Relaxed structures from a DFT study of these cases:
- Al on Ga's site with added F near the interface of amorphous Al2O3 on amorphous InGaZnO4
- Al on Ga's site near the interface of amorphous Al2O3 on amorphous InGaZnO4

They can include metastable forms and reference structures, such as a clean host or a free molecule. Learned potentials proposed many of the starting structures, and made any amorphous part.

A periodic cell (Al52Ga20In20O158Zn20), relaxed in r2SCAN:
270
Lattice="11 0 0 0 11 0 0 0 25.6374" pbc="T T T"
O 7.563 9.479 0.208
O 0.287 9.905 0.217
Ga 8.305 3.718 0.302
In 2.565 3.909 0.546
Zn 6.951 0.258 0.685
Zn 3.568 0.519 0.698
O 5.705 7.175 0.688
O 8.989 5.307 1.016
In 9.414 9.072 1.005
Ga 5.677 5.277 1.127
In 3.573 7.496 1.104
O 1.39 7.713 1.126
O 5.869 3.226 1.193
In 10.98 6.104 1.157
O 3.826 5.377 1.332
O 9.078 2.64 1.608
O 3.326 9.811 1.645
O 0.422 0.921 1.747
O 3.169 2.156 1.718
Zn 10.987 2.846 1.706
Zn 1.445 9.632 1.848
O 0.97 4.429 2.154
O 5.821 0.278 2.345
O 8.815 10.565 2.417
O 9.616 7.498 2.464
Ga 5.711 2.11 2.585
O 6.383 5.561 2.913
Zn 8.425 5.748 2.852
Ga 10.392 0.243 3.106
O 4.306 7.679 3.142
Ga 2.901 2.041 3.53
Zn 8.847 2.834 3.52
O 0.405 9.664 3.504
In 4.223 9.823 3.537
O 1.051 6.632 3.624
O 7.112 2.038 3.837
Ga 10.711 7.873 3.886
O 4.63 2.735 3.96
Ga 1.288 4.771 4.01
O 9.351 4.563 4.123
In 7.428 10.865 4.068
O 1.466 2.87 4.224
Zn 4.993 4.717 4.193
Zn 2.845 7.06 4.251
In 6.172 7.341 4.283
O 3.039 0.387 4.367
O 9.986 1.433 4.423
O 6.018 9.415 4.483
O 3.154 5.153 4.708
O 8.087 6.962 5.025
O 2.913 8.77 5.216
Zn 1.231 9.674 5.384
O 8.833 9.958 5.388
Ga 6.042 2.429 5.52
O 6.401 4.244 5.545
O 10.87 8.118 5.694
O 0.706 4.865 5.835
Zn 0.486 2.794 5.883
In 8.528 5.051 5.931
O 7.146 1.01 6.108
O 5.213 6.688 6.056
Zn 3.527 0.639 6.215
In 9.537 0.624 6.376
O 4.492 2.22 6.58
In 8.892 8.261 6.649
O 0.617 10.939 6.67
In 2.691 4.685 6.81
Zn 0.426 6.577 6.781
In 3.99 8.096 6.901
O 4.516 10.251 7.142
O 9.993 2.541 7.15
O 1.869 2.808 7.343
Zn 5.91 5.287 7.329
O 9.574 6.323 7.4
O 2.27 6.745 7.482
O 7.707 4.398 7.773
O 7.218 8.779 7.777
In 6.648 10.807 7.756
O 4.285 4.426 8.14
Ga 0.584 10.222 8.348
O 8.693 0.39 8.389
Ga 4.428 2.514 8.476
O 10.274 8.924 8.506
In 8.214 2.529 8.56
O 6.195 1.843 8.659
In 0.47 2.78 8.884
Zn 8.784 5.463 9.029
O 4.346 8.271 8.97
Ga 4.081 10.157 8.999
O 2.127 9.552 9.086
O 3.546 0.962 9.225
O 6.096 6.067 9.217
Zn 2.277 7.484 9.377
O 0.347 0.675 9.572
In 6.434 8.101 9.589
O 9.662 3.709 9.696
O 5.87 10.301 9.795
O 1.749 3.893 10.069
Ga 4.738 5.172 10.071
Ga 10.081 7.91 10.053
O 8.442 7.009 10.213
O 0.562 6.884 10.331
O 4.595 3.311 10.393
Zn 2.224 0.059 10.548
In 9.461 0.166 10.457
Zn 6.066 1.301 10.538
O 3.303 6.338 10.622
O 8.018 1.673 10.66
Ga 2.963 3.056 11.239
O 9.796 9.308 11.279
In 1.185 5.296 11.602
In 9.212 2.98 11.746
O 3.188 9.679 11.714
O 2.239 1.493 11.773
O 5.521 5.799 11.928
Zn 7.557 6.293 11.923
Ga 4.311 7.262 11.904
O 5.776 8.456 11.99
O 5.278 1.168 12.255
Zn 4.964 10.291 12.317
O 10.11 0.959 12.413
O 0.068 3.534 12.358
O 8.222 4.619 12.483
O 2.835 4.277 12.606
Ga 0.87 1.317 12.93
Ga 9.787 8.909 13.081
O 8.258 7.779 13.191
Ga 2.264 9.164 13.244
Zn 4.472 4.78 13.369
O 3.295 7.479 13.377
O 0.541 8.279 13.385
O 0.415 5.627 13.571
Ga 6.05 1.935 13.687
O 7.911 2.162 13.77
Ga 6.645 8.446 13.761
O 1.435 10.777 13.844
O 5.95 3.747 13.992
Al 0.039 3.993 14.144
Al 7.767 4.076 14.097
O 6.271 10.205 14.071
O 0.608 2.28 14.444
Al 0.614 6.979 14.595
O 9.5 9.967 14.555
In 9.413 1.079 14.819
O 9.402 3.845 14.933
O 7.433 5.607 15.048
O 3.064 9.261 15.054
O 4.137 5.705 15.242
Al 3.637 7.54 15.244
O 5.709 7.631 15.226
O 5.382 1.444 15.387
O 1.991 6.762 15.615
O 10.199 7.261 15.595
Al 1.884 10.469 15.565
Al 6.228 10.917 15.688
O 3.074 3.364 15.754
Al 5.801 5.741 15.837
O 0.736 4.273 15.928
Al 2.485 5.042 16.001
Al 8.644 6.498 16.037
Al 9.81 9.002 16.043
Al 1.379 2.516 16.097
O 7.874 0.308 16.244
O 2.211 0.991 16.299
O 8.175 8.253 16.346
Al 4.603 2.75 16.381
O 0.439 9.706 16.36
O 10.476 1.891 16.611
Al 9.695 3.552 16.738
O 5.703 4.135 16.761
O 5.53 9.754 16.8
Al 6.51 8.23 16.949
O 8.89 5.17 17.216
O 8.006 2.834 17.288
O 3.93 7.675 17.252
O 6.613 6.405 17.389
Al 7.218 4.371 17.649
O 2.728 10.183 17.723
Al 7.888 1.158 17.8
O 2.498 5.227 17.785
Al 4.176 9.315 17.84
O 4.284 1.945 17.909
O 1.536 2.616 18.039
Al 2.623 1.059 18.139
Al 0.983 9.612 18.069
Al 2.721 6.882 18.309
O 10.309 3.551 18.508
O 1.363 7.963 18.523
O 6.465 0.538 18.642
Al 10.864 1.808 18.634
Al 1.162 4.33 18.646
O 10.184 9.122 18.566
O 6.747 8.515 18.723
O 0.859 0.234 18.825
O 9.295 0.844 18.808
O 0.118 5.772 18.88
Al 9.453 5.078 19.226
Al 7.198 6.807 19.176
O 8.939 6.859 19.344
Al 10.696 7.465 19.271
O 7.449 4.776 19.354
Al 5.104 1.534 19.464
O 4.544 9.354 19.63
Al 9.469 10.317 19.675
Al 6.37 9.982 19.801
O 3.326 0.919 19.885
O 3.445 6.746 19.924
O 1.888 4.259 20.336
O 0.45 1.941 20.441
O 5.975 2.821 20.449
O 5.933 6.409 20.368
O 7.981 10.181 20.523
Al 0.97 0.222 20.72
Al 4.827 7.783 20.742
Al 6.14 4.641 20.809
O 2.068 9.777 20.846
O 5.553 0.371 20.874
O 9.775 4.718 20.944
Al 3.753 10.504 20.942
O 0.114 7.491 20.997
Al 2.949 5.495 21.063
O 10.444 10.387 21.095
Al 1.305 3.014 21.478
O 6.183 8.797 21.466
O 4.37 4.591 21.651
Al 6.583 1.674 21.823
Al 0.055 5.795 21.822
Al 1.663 8.189 21.774
O 3.602 8.229 22.014
O 8.255 2.344 22.243
O 1.821 6.29 22.159
Al 7.581 9.621 22.15
O 7.187 4.864 22.31
Al 8.875 4.203 22.396
O 1.006 0.488 22.538
O 2.696 2.469 22.504
O 0.445 3.987 22.64
O 3.868 10.938 22.761
Al 4.133 3.392 22.943
Al 10.613 10.25 22.881
O 6.973 0.11 23.009
O 9.055 9.077 22.995
O 5.606 2.425 23.132
O 9.77 5.944 23.081
Al 2.476 0.867 23.319
O 0.778 8.87 23.272
O 5.024 6.432 23.628
Al 4.141 7.9 23.643
Al 6.577 5.748 23.732
Al 9.268 7.459 23.766
Al 5.344 10.824 23.756
Al 8.707 1.721 23.86
O 10 0.53 24.186
O 9.329 3.527 24.191
O 7.574 7.159 24.21
Al 0.117 3.918 24.341
O 5.353 9.116 24.258
O 4.045 3.464 24.714
O 2.837 8.052 24.782
O 2.166 0.539 24.982
Al 5.718 2.66 25.031
Al 1.052 8.388 25.008
O 6.681 4.584 25.101
O 5.2 0.815 25.233
O 7.506 1.951 25.172
O 1.019 5.141 25.2
O 10.281 7.654 25.21
Al 6.544 8.21 25.216
O 0.596 2.568 25.37
Al 0.454 0.738 25.517
